Relaxed structures: P63/mmc Zr2InN(0001) on Pm-3m ThRh3(111)

3 cells of Zr2InN(0001) on 1 of ThRh3(111), with [01-10] along [10-1]; the film is strained by +1.8% and +1.8% in the plane and −1.5% along its normal. The learned potential PET-MAD placed the film on the substrate, for up to three pairs of terminations. DFT then relaxed up to 6 Å on each side of the interface, with the rest of the substrate held and the rest of the film rigid, and the same atoms of each slab alone.

The interface (6 In, 6 N, 15 Rh, 5 Th and 12 Zr atoms), relaxed in r2SCAN+rVV10:
44
Lattice="5.791 0 0 -2.8955 5.0152 0 0 0 38.4" pbc="T T F"
Th -0.001 3.34 7.111
Rh 1.489 0.862 7.281
Rh 4.31 0.85 7.282
Rh 2.897 3.297 7.283
Th 0.001 0 9.528
Rh -1.429 2.52 9.54
Rh 1.427 2.519 9.544
Rh -0.001 4.989 9.548
Rh 0 1.672 11.88
Th 2.895 1.672 11.88
Rh -1.448 4.179 11.88
Rh 1.448 4.179 11.88
Rh 4.328 0.85 14.227
Rh 2.895 3.318 14.222
Rh 1.495 0.861 14.265
Th -0.009 3.337 14.294
Th 0.022 0.01 16.355
Rh 4.11 2.376 16.741
Rh 1.396 2.503 16.811
Rh -0.018 4.962 16.822
Zr 2.335 1.306 19.01
Zr -0.565 3.007 18.968
Zr 2.209 4.593 19.221
N 4.228 1.324 20.34
N -1.568 4.643 20.328
N 1.326 2.938 20.376
Zr 0.371 1.319 21.529
Zr 3.287 2.958 21.54
Zr 0.335 4.649 21.547
In 2.296 1.302 23.989
In -0.6 2.974 23.989
In 2.296 4.645 23.989
Zr 0.363 1.3 26.428
Zr 3.259 2.972 26.428
Zr 0.363 4.644 26.428
N 4.225 1.301 27.669
N 1.33 2.972 27.669
N -1.566 4.644 27.669
Zr 2.293 1.3 28.866
Zr -0.603 2.971 28.866
Zr 2.293 4.643 28.866
In 0.371 1.284 31.335
In 3.267 2.956 31.335
In 0.371 4.628 31.335

The strained slab of P63/mmc Zr2InN(0001) alone (6 In, 6 N and 12 Zr atoms), relaxed in r2SCAN+rVV10:
24
Lattice="5.791 0 0 -2.8955 5.0152 0 0 0 25.6" pbc="T T F"
Zr 2.303 1.321 6.704
Zr -0.593 2.993 6.704
Zr 2.303 4.664 6.704
N 4.232 1.32 7.923
N 1.336 2.991 7.923
N -1.559 4.663 7.923
Zr 0.371 1.319 9.12
Zr 3.266 2.991 9.12
Zr 0.371 4.663 9.12
In 2.304 1.325 11.571
In -0.592 2.996 11.571
In 2.304 4.668 11.571
Zr 0.371 1.323 14.01
Zr 3.267 2.995 14.01
Zr 0.371 4.666 14.01
N 4.233 1.323 15.251
N 1.337 2.995 15.251
N -1.558 4.667 15.251
Zr 2.3 1.322 16.449
Zr -0.595 2.994 16.449
Zr 2.3 4.665 16.449
In 0.379 1.307 18.918
In 3.275 2.978 18.918
In 0.379 4.65 18.918

The interface (6 In, 6 N, 15 Rh, 5 Th and 12 Zr atoms), relaxed in r2SCAN+rVV10:
44
Lattice="5.791 0 0 -2.8955 5.0152 0 0 0 38.4" pbc="T T F"
Th -0.001 3.34 7.15
Rh 1.489 0.862 7.32
Rh 4.31 0.85 7.321
Rh 2.897 3.297 7.322
Th 0.001 0 9.567
Rh -1.429 2.52 9.579
Rh 1.427 2.519 9.583
Rh -0.001 4.989 9.587
Rh 0 1.672 11.918
Th 2.895 1.672 11.918
Rh -1.448 4.179 11.918
Rh 1.448 4.179 11.918
Rh 4.353 0.841 14.24
Rh 2.895 3.364 14.233
Rh 1.511 0.889 14.29
Th 0.013 3.365 14.346
Th 0.081 0.071 16.467
Rh 4.219 2.446 16.521
Rh 1.498 2.571 16.799
Rh 2.936 0.011 16.883
In -1.088 2.9 19.012
In 1.867 1.199 19.119
In 1.54 4.34 19.166
Zr -0.226 1.173 21.5
Zr 2.682 2.851 21.56
Zr -0.239 4.527 21.586
N 0.746 2.839 22.75
N 3.653 1.179 22.758
N -2.168 4.538 22.755
Zr 1.707 1.179 23.97
Zr -1.189 2.85 23.97
Zr 1.707 4.522 23.97
In -0.226 1.177 26.407
In 2.67 2.849 26.407
In -0.226 4.52 26.407
Zr 1.709 1.177 28.855
Zr -1.187 2.849 28.855
Zr 1.709 4.52 28.855
N 3.639 1.176 30.023
N 0.744 2.848 30.023
N -2.152 4.519 30.023
Zr -0.221 1.175 31.295
Zr 2.674 2.847 31.295
Zr -0.221 4.519 31.295

The strained slab of P63/mmc Zr2InN(0001) alone (6 In, 6 N and 12 Zr atoms), relaxed in r2SCAN+rVV10:
24
Lattice="5.791 0 0 -2.8955 5.0152 0 0 0 25.6" pbc="T T F"
In 1.737 1.253 6.693
In -1.159 2.925 6.693
In 1.738 4.597 6.693
Zr -0.191 1.262 9.157
Zr 2.704 2.933 9.157
Zr -0.191 4.605 9.157
N 3.672 1.265 10.392
N 0.777 2.937 10.392
N -2.119 4.609 10.392
Zr 1.739 1.26 11.59
Zr -1.156 2.932 11.59
Zr 1.739 4.603 11.59
In -0.193 1.258 14.028
In 2.702 2.93 14.028
In -0.193 4.602 14.028
Zr 1.741 1.258 16.476
Zr -1.155 2.93 16.476
Zr 1.741 4.602 16.476
N 3.671 1.257 17.644
N 0.776 2.929 17.644
N -2.119 4.601 17.644
Zr -0.189 1.257 18.916
Zr 2.706 2.929 18.916
Zr -0.189 4.6 18.916
